Relaxed structures: amorphous Zr0.7Be0.3O1.7 on 4H-SiC

The learned potential PET-MAD made the insulator by melting and quenching. DFT then relaxed each cell, the stacks only partly.

A periodic stack with two interfaces, and hydrogen caps where the channel is cut (Be11C120H24O75Si120Zr26), relaxed in r2SCAN:
376
Lattice="9.2284 5.328 0 -9.2284 5.328 0 0 0 43.8736" pbc="T T T"
Si -1.525 2.643 0.031
Si -4.535 2.665 -0.002
Si 1.515 2.678 0.022
Si 0.061 5.349 0.036
Si -4.573 7.955 0.031
Si -3.042 5.343 0.11
C 3.125 7.084 0.543
C -1.496 9.755 0.533
C 0.013 1.748 0.607
C -7.641 4.423 0.597
C -4.577 4.426 0.649
C -1.492 4.439 0.621
C 4.636 4.416 0.595
C -6.15 7.081 0.564
C 0.021 7.125 0.584
C -3.047 1.77 0.673
C 1.57 4.441 0.662
C -3.057 7.103 0.692
Si -3.071 1.775 2.53
Si 0 1.765 2.506
Si -7.683 4.436 2.496
Si -4.612 4.435 2.528
Si -1.528 4.439 2.52
Si 1.546 4.441 2.526
Si 4.616 4.436 2.497
Si -6.154 7.096 2.495
Si -3.071 7.109 2.54
Si 0.001 7.113 2.491
Si 3.087 7.096 2.483
Si -1.527 9.764 2.466
C -1.538 0.888 3.142
C 1.538 0.888 3.142
C -6.152 3.552 3.142
C -3.076 3.552 3.142
C 0 3.552 3.142
C 3.076 3.552 3.142
C 6.152 3.552 3.142
C -4.614 6.216 3.142
C -1.538 6.216 3.142
C 1.538 6.216 3.142
C 4.614 6.216 3.142
C 0 8.88 3.142
Si -1.538 0.888 5.036
Si 1.538 0.888 5.036
Si -6.152 3.552 5.036
Si -3.076 3.552 5.036
Si 0 3.552 5.036
Si 3.076 3.552 5.036
Si 6.152 3.552 5.036
Si -4.614 6.216 5.036
Si -1.538 6.216 5.036
Si 1.538 6.216 5.036
Si 4.614 6.216 5.036
Si 0 8.88 5.036
C -3.076 1.776 5.666
C 0 1.776 5.666
C 3.076 1.776 5.666
C -7.69 4.44 5.666
C -4.614 4.44 5.666
C -1.538 4.44 5.666
C 1.538 4.44 5.666
C 4.614 4.44 5.666
C 7.69 4.44 5.666
C -3.076 7.104 5.666
C 0 7.104 5.666
C 3.076 7.104 5.666
Si -3.076 1.776 7.554
Si 0 1.776 7.554
Si 3.076 1.776 7.554
Si -7.69 4.44 7.554
Si -4.614 4.44 7.554
Si -1.538 4.44 7.554
Si 1.538 4.44 7.554
Si 4.614 4.44 7.554
Si 7.69 4.44 7.554
Si -3.076 7.104 7.554
Si 0 7.104 7.554
Si 3.076 7.104 7.554
C 0 0 8.178
C -4.614 2.664 8.178
C -1.538 2.664 8.178
C 1.538 2.664 8.178
C 4.614 2.664 8.178
C -6.152 5.328 8.178
C -3.076 5.328 8.178
C 0 5.328 8.178
C 3.076 5.328 8.178
C 6.152 5.328 8.178
C -1.538 7.992 8.178
C 1.538 7.992 8.178
Si 0 0 10.071
Si -4.614 2.664 10.071
Si -1.538 2.664 10.071
Si 1.538 2.664 10.071
Si 4.614 2.664 10.071
Si -6.152 5.328 10.071
Si -3.076 5.328 10.071
Si 0 5.328 10.071
Si 3.076 5.328 10.071
Si 6.152 5.328 10.071
Si -1.538 7.992 10.071
Si 1.538 7.992 10.071
C -3.076 1.776 10.702
C 0 1.776 10.702
C 3.076 1.776 10.702
C -7.69 4.44 10.702
C -4.614 4.44 10.702
C -1.538 4.44 10.702
C 1.538 4.44 10.702
C 4.614 4.44 10.702
C 7.69 4.44 10.702
C -3.076 7.104 10.702
C 0 7.104 10.702
C 3.076 7.104 10.702
H -3.076 1.776 11.772
H 0 1.776 11.772
H 3.076 1.776 11.772
H -7.69 4.44 11.772
H -4.614 4.44 11.772
H -1.538 4.44 11.772
H 1.538 4.44 11.772
H 4.614 4.44 11.772
H 7.69 4.44 11.772
H -3.076 7.104 11.772
H 0 7.104 11.772
H 3.076 7.104 11.772
H -3.076 1.776 15.632
H 0 1.776 15.632
H 3.076 1.776 15.632
H -7.69 4.44 15.632
H -4.614 4.44 15.632
H -1.538 4.44 15.632
H 1.538 4.44 15.632
H 4.614 4.44 15.632
H 7.69 4.44 15.632
H -3.076 7.104 15.632
H 0 7.104 15.632
H 3.076 7.104 15.632
C -3.076 1.776 16.702
C 0 1.776 16.702
C 3.076 1.776 16.702
C -7.69 4.44 16.702
C -4.614 4.44 16.702
C -1.538 4.44 16.702
C 1.538 4.44 16.702
C 4.614 4.44 16.702
C 7.69 4.44 16.702
C -3.076 7.104 16.702
C 0 7.104 16.702
C 3.076 7.104 16.702
Si 0 0 17.333
Si -4.614 2.664 17.333
Si -1.538 2.664 17.333
Si 1.538 2.664 17.333
Si 4.614 2.664 17.333
Si -6.152 5.328 17.333
Si -3.076 5.328 17.333
Si 0 5.328 17.333
Si 3.076 5.328 17.333
Si 6.152 5.328 17.333
Si -1.538 7.992 17.333
Si 1.538 7.992 17.333
C 0 0 19.227
C -4.614 2.664 19.227
C -1.538 2.664 19.227
C 1.538 2.664 19.227
C 4.614 2.664 19.227
C -6.152 5.328 19.227
C -3.076 5.328 19.227
C 0 5.328 19.227
C 3.076 5.328 19.227
C 6.152 5.328 19.227
C -1.538 7.992 19.227
C 1.538 7.992 19.227
Si -3.076 1.776 19.85
Si 0 1.776 19.85
Si 3.076 1.776 19.85
Si -7.69 4.44 19.85
Si -4.614 4.44 19.85
Si -1.538 4.44 19.85
Si 1.538 4.44 19.85
Si 4.614 4.44 19.85
Si 7.69 4.44 19.85
Si -3.076 7.104 19.85
Si 0 7.104 19.85
Si 3.076 7.104 19.85
C -3.076 1.776 21.738
C 0 1.776 21.738
C 3.076 1.776 21.738
C -7.69 4.44 21.738
C -4.614 4.44 21.738
C -1.538 4.44 21.738
C 1.538 4.44 21.738
C 4.614 4.44 21.738
C 7.69 4.44 21.738
C -3.076 7.104 21.738
C 0 7.104 21.738
C 3.076 7.104 21.738
Si -1.538 0.888 22.369
Si 1.538 0.888 22.369
Si -6.152 3.552 22.369
Si -3.076 3.552 22.369
Si 0 3.552 22.369
Si 3.076 3.552 22.369
Si 6.152 3.552 22.369
Si -4.614 6.216 22.369
Si -1.538 6.216 22.369
Si 1.538 6.216 22.369
Si 4.614 6.216 22.369
Si 0 8.88 22.369
C -1.538 0.888 24.262
C 1.538 0.888 24.262
C -6.152 3.552 24.262
C -3.076 3.552 24.262
C 0 3.552 24.262
C 3.076 3.552 24.262
C 6.152 3.552 24.262
C -4.614 6.216 24.262
C -1.538 6.216 24.262
C 1.538 6.216 24.262
C 4.614 6.216 24.262
C 0 8.88 24.262
Si -0.002 1.778 24.881
Si -4.62 4.445 24.875
Si -1.545 4.445 24.877
Si 1.533 4.434 24.891
Si 4.611 4.45 24.9
Si -6.158 7.098 24.882
Si -3.076 7.108 24.904
Si -0.009 7.111 24.928
Si 3.065 7.1 24.902
Si 6.149 7.103 24.879
Si -1.542 9.759 24.919
Si 1.531 9.769 24.916
C -3.097 1.79 26.754
C -0.028 1.789 26.759
C 3.046 1.766 26.761
C 1.505 4.425 26.773
C 7.659 4.427 26.836
C -4.646 4.451 26.751
C -1.574 4.467 26.759
C 4.59 4.474 26.802
C -3.11 7.119 26.815
C 3.034 7.103 26.8
C 1.502 9.78 26.848
C -0.041 7.121 26.863
Si -1.564 2.694 27.34
Si 4.584 7.999 27.348
Si -0.062 0.035 27.42
Si 1.516 2.647 27.394
Si 4.552 2.696 27.354
Si -6.163 5.326 27.422
Si -3.125 5.328 27.363
Si -0.022 5.322 27.398
Si 3.021 5.325 27.435
Si 6.134 5.361 27.427
Si 1.51 7.992 27.475
Si -1.599 7.993 27.562
O 4.431 2.7 28.988
O -4.673 2.774 28.952
O -1.554 2.775 28.981
O -0.078 5.233 29.028
O 2.855 5.224 29.047
O -0.15 0.228 29.073
O 1.586 2.513 29.054
O -6.131 5.304 29.1
O -3.187 5.323 29.061
O 6.243 5.497 29.056
O 1.503 7.996 29.134
O -1.804 7.929 29.224
Zr -7.779 6.03 30.332
Zr -3.74 6.994 30.257
Zr -1.967 1.239 30.37
Zr -1.435 4.566 30.358
Zr 2.174 4.053 30.523
Zr -4.861 3.88 30.553
Be -1.444 7.867 30.864
O -2.987 3.337 31.024
Zr 1.574 7.619 31.057
O 0.006 3.523 31.234
O -1.866 6.331 31.25
O 3.573 7.563 31.424
O 3.809 4.172 31.518
O -7.043 4.481 31.523
O -0.333 0.696 31.596
Be 5.287 4.425 31.583
O 1.341 5.676 31.614
O -4.662 5.817 31.574
O -3.058 8.401 31.648
O -0.217 8.464 31.63
O 1.997 2.039 31.693
O 6.165 5.67 31.774
Zr 0.178 2.511 32.975
Be 3.8 7.325 32.993
O -1.795 2.421 33.102
Be 1.588 5.517 33.179
Be 6.481 6.331 33.192
Zr -6.356 5.478 33.402
Zr -0.338 9.712 33.367
Zr -3.206 7.171 33.496
O -5.368 3.694 33.573
O 2.459 6.694 33.623
O 0.961 0.856 33.85
O 5.126 6.886 33.78
O -5.306 7.206 33.842
O 0.869 4.337 34.045
O -2.907 5.339 33.978
O -1.413 8.026 34.138
O 7.32 5.408 34.213
Zr -3.33 3.396 34.322
O 1.275 9.064 34.328
Zr 2.621 7.881 35.39
O -3.575 7.906 35.489
O -1.94 2.761 35.641
O -5.954 5.551 35.643
O -4.711 3.099 36.007
Zr -5.538 7.455 35.967
Zr 0.745 4.74 36.144
Zr 6.853 6.031 36.247
O 2.072 6.102 36.237
Zr -1.689 8.007 36.276
O 1.95 3.008 36.745
O -0.662 6.3 36.656
O -1.154 9.852 36.684
Be -1.917 3.28 37.144
O 5.208 5.359 37.141
O 2.238 8.815 37.182
Zr -5.155 4.59 37.428
O -3.077 4.481 37.501
O -0.488 3.94 37.622
O -4.999 6.717 37.773
O -2.082 1.865 37.876
O -2.523 7.53 38.067
Be 1.347 9.22 38.346
Zr -1.705 5.662 38.523
Zr 1.211 2.119 38.673
O -8.043 5.402 38.663
Be -3.927 7.432 38.912
Zr 4.873 5.555 39.084
Be -1.959 2.203 39.388
O 4.621 3.563 39.544
O -5.43 4.293 39.487
O 3.12 6.217 39.558
O 1.189 8.439 39.693
O -0.409 2.069 39.814
O 1.538 3.857 39.843
O -0.183 5.792 39.828
O -2.152 3.946 39.952
O -3.413 6.386 40.082
O 6.04 6.874 40.115
O 2.487 1.51 40.204
Zr 1.484 6.626 40.659
Zr -7.486 4.882 40.775
Zr -3.995 4.389 40.856
Zr 3.154 3.276 41.048
Zr -0.263 3.794 40.974
Be -3.046 7.006 41.617
Be 6.184 6.963 41.689
O 2.999 5.121 42.147
O -8.858 5.293 42.148
O -1.604 2.643 42.247
O -4.244 2.761 42.216
O -5.935 5.07 42.167
O -4.531 7.823 42.236
O -1.812 7.785 42.186
O 1.659 7.995 42.176
O 1.4 2.83 42.257
O 0.189 5.358 42.263
O -3.095 5.486 42.343
O 6.1 5.552 42.266
Si -9.159 5.306 43.783
Si -6.09 5.277 43.832
Si 3.098 5.284 43.811
Si 6.176 5.331 43.85
Si -1.559 7.964 43.772
Si 1.58 7.984 43.832

A periodic stack with two interfaces, and hydrogen caps where the channel is cut (Be11C120H24O75Si120Zr26), relaxed in r2SCAN:
376
Lattice="9.2284 5.328 0 -9.2284 5.328 0 0 0 43.3141" pbc="T T T"
Si 4.597 2.709 0.007
Si -1.549 7.973 -0.003
Si 1.512 8.013 0.01
Si 1.52 2.624 0.085
Si 6.159 5.334 0.143
C -3.09 1.798 0.64
C -0.038 1.753 0.609
C -4.624 4.439 0.627
C -1.534 4.431 0.594
C 1.572 4.43 0.609
C -7.705 4.469 0.562
C -3.1 7.105 0.585
C -0.003 7.086 0.613
C 3.061 7.117 0.6
C 3.082 1.789 0.651
C 4.614 4.454 0.682
C -1.542 9.744 0.661
Si -3.077 1.788 2.524
Si -0.012 1.767 2.506
Si -7.695 4.449 2.485
Si -4.618 4.437 2.509
Si -1.537 4.435 2.497
Si 1.549 4.44 2.508
Si 4.609 4.438 2.542
Si -6.147 7.106 2.526
Si -3.082 7.104 2.499
Si -0.001 7.098 2.507
Si 3.074 7.106 2.505
Si -1.532 9.761 2.526
C -1.538 0.888 3.142
C 1.538 0.888 3.142
C -6.152 3.552 3.142
C -3.076 3.552 3.142
C 0 3.552 3.142
C 3.076 3.552 3.142
C 6.152 3.552 3.142
C -4.614 6.216 3.142
C -1.538 6.216 3.142
C 1.538 6.216 3.142
C 4.614 6.216 3.142
C 0 8.88 3.142
Si -1.538 0.888 5.036
Si 1.538 0.888 5.036
Si -6.152 3.552 5.036
Si -3.076 3.552 5.036
Si 0 3.552 5.036
Si 3.076 3.552 5.036
Si 6.152 3.552 5.036
Si -4.614 6.216 5.036
Si -1.538 6.216 5.036
Si 1.538 6.216 5.036
Si 4.614 6.216 5.036
Si 0 8.88 5.036
C -3.076 1.776 5.666
C 0 1.776 5.666
C 3.076 1.776 5.666
C -7.69 4.44 5.666
C -4.614 4.44 5.666
C -1.538 4.44 5.666
C 1.538 4.44 5.666
C 4.614 4.44 5.666
C 7.69 4.44 5.666
C -3.076 7.104 5.666
C 0 7.104 5.666
C 3.076 7.104 5.666
Si -3.076 1.776 7.554
Si 0 1.776 7.554
Si 3.076 1.776 7.554
Si -7.69 4.44 7.554
Si -4.614 4.44 7.554
Si -1.538 4.44 7.554
Si 1.538 4.44 7.554
Si 4.614 4.44 7.554
Si 7.69 4.44 7.554
Si -3.076 7.104 7.554
Si 0 7.104 7.554
Si 3.076 7.104 7.554
C 0 0 8.178
C -4.614 2.664 8.178
C -1.538 2.664 8.178
C 1.538 2.664 8.178
C 4.614 2.664 8.178
C -6.152 5.328 8.178
C -3.076 5.328 8.178
C 0 5.328 8.178
C 3.076 5.328 8.178
C 6.152 5.328 8.178
C -1.538 7.992 8.178
C 1.538 7.992 8.178
Si 0 0 10.071
Si -4.614 2.664 10.071
Si -1.538 2.664 10.071
Si 1.538 2.664 10.071
Si 4.614 2.664 10.071
Si -6.152 5.328 10.071
Si -3.076 5.328 10.071
Si 0 5.328 10.071
Si 3.076 5.328 10.071
Si 6.152 5.328 10.071
Si -1.538 7.992 10.071
Si 1.538 7.992 10.071
C -3.076 1.776 10.702
C 0 1.776 10.702
C 3.076 1.776 10.702
C -7.69 4.44 10.702
C -4.614 4.44 10.702
C -1.538 4.44 10.702
C 1.538 4.44 10.702
C 4.614 4.44 10.702
C 7.69 4.44 10.702
C -3.076 7.104 10.702
C 0 7.104 10.702
C 3.076 7.104 10.702
H -3.076 1.776 11.772
H 0 1.776 11.772
H 3.076 1.776 11.772
H -7.69 4.44 11.772
H -4.614 4.44 11.772
H -1.538 4.44 11.772
H 1.538 4.44 11.772
H 4.614 4.44 11.772
H 7.69 4.44 11.772
H -3.076 7.104 11.772
H 0 7.104 11.772
H 3.076 7.104 11.772
H -3.076 1.776 15.632
H 0 1.776 15.632
H 3.076 1.776 15.632
H -7.69 4.44 15.632
H -4.614 4.44 15.632
H -1.538 4.44 15.632
H 1.538 4.44 15.632
H 4.614 4.44 15.632
H 7.69 4.44 15.632
H -3.076 7.104 15.632
H 0 7.104 15.632
H 3.076 7.104 15.632
C -3.076 1.776 16.702
C 0 1.776 16.702
C 3.076 1.776 16.702
C -7.69 4.44 16.702
C -4.614 4.44 16.702
C -1.538 4.44 16.702
C 1.538 4.44 16.702
C 4.614 4.44 16.702
C 7.69 4.44 16.702
C -3.076 7.104 16.702
C 0 7.104 16.702
C 3.076 7.104 16.702
Si 0 0 17.333
Si -4.614 2.664 17.333
Si -1.538 2.664 17.333
Si 1.538 2.664 17.333
Si 4.614 2.664 17.333
Si -6.152 5.328 17.333
Si -3.076 5.328 17.333
Si 0 5.328 17.333
Si 3.076 5.328 17.333
Si 6.152 5.328 17.333
Si -1.538 7.992 17.333
Si 1.538 7.992 17.333
C 0 0 19.227
C -4.614 2.664 19.227
C -1.538 2.664 19.227
C 1.538 2.664 19.227
C 4.614 2.664 19.227
C -6.152 5.328 19.227
C -3.076 5.328 19.227
C 0 5.328 19.227
C 3.076 5.328 19.227
C 6.152 5.328 19.227
C -1.538 7.992 19.227
C 1.538 7.992 19.227
Si -3.076 1.776 19.85
Si 0 1.776 19.85
Si 3.076 1.776 19.85
Si -7.69 4.44 19.85
Si -4.614 4.44 19.85
Si -1.538 4.44 19.85
Si 1.538 4.44 19.85
Si 4.614 4.44 19.85
Si 7.69 4.44 19.85
Si -3.076 7.104 19.85
Si 0 7.104 19.85
Si 3.076 7.104 19.85
C -3.076 1.776 21.738
C 0 1.776 21.738
C 3.076 1.776 21.738
C -7.69 4.44 21.738
C -4.614 4.44 21.738
C -1.538 4.44 21.738
C 1.538 4.44 21.738
C 4.614 4.44 21.738
C 7.69 4.44 21.738
C -3.076 7.104 21.738
C 0 7.104 21.738
C 3.076 7.104 21.738
Si -1.538 0.888 22.369
Si 1.538 0.888 22.369
Si -6.152 3.552 22.369
Si -3.076 3.552 22.369
Si 0 3.552 22.369
Si 3.076 3.552 22.369
Si 6.152 3.552 22.369
Si -4.614 6.216 22.369
Si -1.538 6.216 22.369
Si 1.538 6.216 22.369
Si 4.614 6.216 22.369
Si 0 8.88 22.369
C -1.538 0.888 24.262
C 1.538 0.888 24.262
C -6.152 3.552 24.262
C -3.076 3.552 24.262
C 0 3.552 24.262
C 3.076 3.552 24.262
C 6.152 3.552 24.262
C -4.614 6.216 24.262
C -1.538 6.216 24.262
C 1.538 6.216 24.262
C 4.614 6.216 24.262
C 0 8.88 24.262
Si -3.075 1.779 24.882
Si -0.005 1.769 24.905
Si -7.691 4.443 24.897
Si -4.619 4.446 24.903
Si -1.535 4.435 24.887
Si 1.543 4.45 24.91
Si 4.614 4.439 24.89
Si -6.157 7.098 24.88
Si -3.071 7.101 24.878
Si -0.002 7.102 24.908
Si 3.075 7.096 24.908
Si -1.528 9.768 24.875
C -1.514 9.774 26.74
C -3.077 1.784 26.758
C -0.009 1.761 26.819
C 3.059 1.768 26.763
C -7.691 4.441 26.787
C -1.527 4.425 26.763
C 4.63 4.427 26.778
C -4.622 4.459 26.822
C 1.554 4.466 26.809
C -3.065 7.095 26.763
C -0.011 7.104 26.821
C 3.078 7.09 26.803
Si 6.178 5.331 27.331
Si -4.619 7.971 27.32
Si -1.549 2.657 27.418
Si 1.524 2.689 27.366
Si -6.182 5.33 27.44
Si -3.044 5.313 27.378
Si 0 5.321 27.44
Si -1.547 8.028 27.39
Si 1.543 7.987 27.406
Si 4.614 7.989 27.382
Si 0.002 10.633 27.45
Si 3.121 5.32 27.507
O 6.343 5.369 28.941
O -4.566 2.719 29
O 1.567 2.693 28.995
O -2.893 5.36 29.042
O -4.65 7.789 28.975
O 1.532 8.095 29.02
O -1.727 8.173 29.035
O -1.565 2.726 29.072
O -0.112 5.23 29.072
O 3.301 5.27 29.106
O -6.344 5.401 29.132
O -0.016 10.5 29.135
Zr 2.864 1.982 30.244
Zr -3.074 7.084 30.169
Zr -1.304 4.256 30.316
Be 3.973 4.897 30.423
Zr 7.507 4.861 30.421
Zr 1.602 9.449 30.428
Zr 4.774 7.62 30.866
O 5.105 5.732 31.143
O 3.516 3.625 31.233
O 2.842 7.814 31.267
O -0.112 8.977 31.423
O 1.423 1.26 31.502
O -3.139 3.768 31.479
O -1.781 6.102 31.469
O -4.607 6.57 31.485
O -2.693 8.7 31.471
Be 0.018 1.896 31.797
O -0.085 3.47 31.827
O -1.252 0.965 31.876
O -6.794 4.551 32.4
Zr -1.311 7.867 32.833
Be -7.282 5.936 32.935
Zr -3.28 5.203 33.005
Zr 4.204 2.92 33.08
O 0.495 6.755 33.063
Be 7.536 5.88 33.34
Zr 2.144 8.054 33.265
Zr 0.407 4.768 33.504
O 2.456 4.095 33.63
O -3.083 7.213 33.593
O -1.529 4.816 33.858
O -6.062 6.72 33.857
O -1.303 9.697 33.883
O 3.474 6.905 34.029
O 0.85 0.757 34.122
O -4.015 3.787 34.232
O 4.942 4.214 34.434
O 6.66 6.546 34.383
Be -3.162 2.54 34.816
Be 0.141 10.168 34.811
O 1.27 8.953 34.871
Be -7.114 6.428 35.005
Zr 3.199 5.282 35.199
O 0.948 5.014 35.438
Be -4.223 4.298 35.736
Zr 6.622 4.563 35.672
O -1.309 7.776 36.131
O 8.466 5.323 36.194
O -4.079 5.784 36.249
Be 2.093 8.653 36.245
O -3.161 3.013 36.371
Be 1.236 3.8 36.417
O -5.58 3.773 36.475
O -7.027 6.144 36.512
O 4.902 5.679 36.591
O 2.354 6.992 36.569
O 2.752 3.886 36.727
O 0.181 2.774 36.846
O 5.742 3.384 37.087
O -1.14 5.348 37.163
Zr 0.283 7.125 37.283
Zr -2.734 6.808 37.419
O 1.077 9.078 37.429
Zr 4.391 7.423 37.576
Zr 0.466 0.536 37.738
Zr -1.528 3.452 37.656
Zr -5.583 5.373 37.85
Zr 4.161 4.071 38.229
O -3.625 5.074 38.638
O -4.926 7.306 38.746
O 3.556 6.031 38.841
O -1.269 7.431 38.781
O -3.035 2.124 38.964
O -7.103 5.846 39.132
O -0.827 10.065 39.11
O -0.431 1.899 39.151
O -5.441 3.348 39.195
O 1.156 7.144 39.326
O 2.159 3.53 39.528
O -1.408 4.238 39.547
O 5.542 4.628 39.663
Zr 7.295 5.995 40.2
Zr -0.252 8.406 40.233
Zr -3.388 3.893 40.257
Zr 3.035 1.844 40.436
Zr 0.286 3.582 40.406
Zr 2.915 7.144 40.384
Be 4.919 4.516 41.115
O -1.605 2.558 41.591
O -4.659 2.702 41.633
O 8.919 5.207 41.591
O 3.39 5.436 41.639
O 4.477 2.971 41.664
O 0.172 5.117 41.68
O -3.122 5.21 41.686
O -6.013 5.574 41.679
O -1.486 7.941 41.684
O 1.473 8.026 41.667
O 1.457 2.47 41.753
O 6.098 5.337 41.832
Si 9.166 5.305 43.222
Si -1.563 2.648 43.274
Si -4.626 2.677 43.302
Si -3.086 5.319 43.305
Si 0.025 5.301 43.299
Si 3.12 5.342 43.294
Si -6.134 5.359 43.291
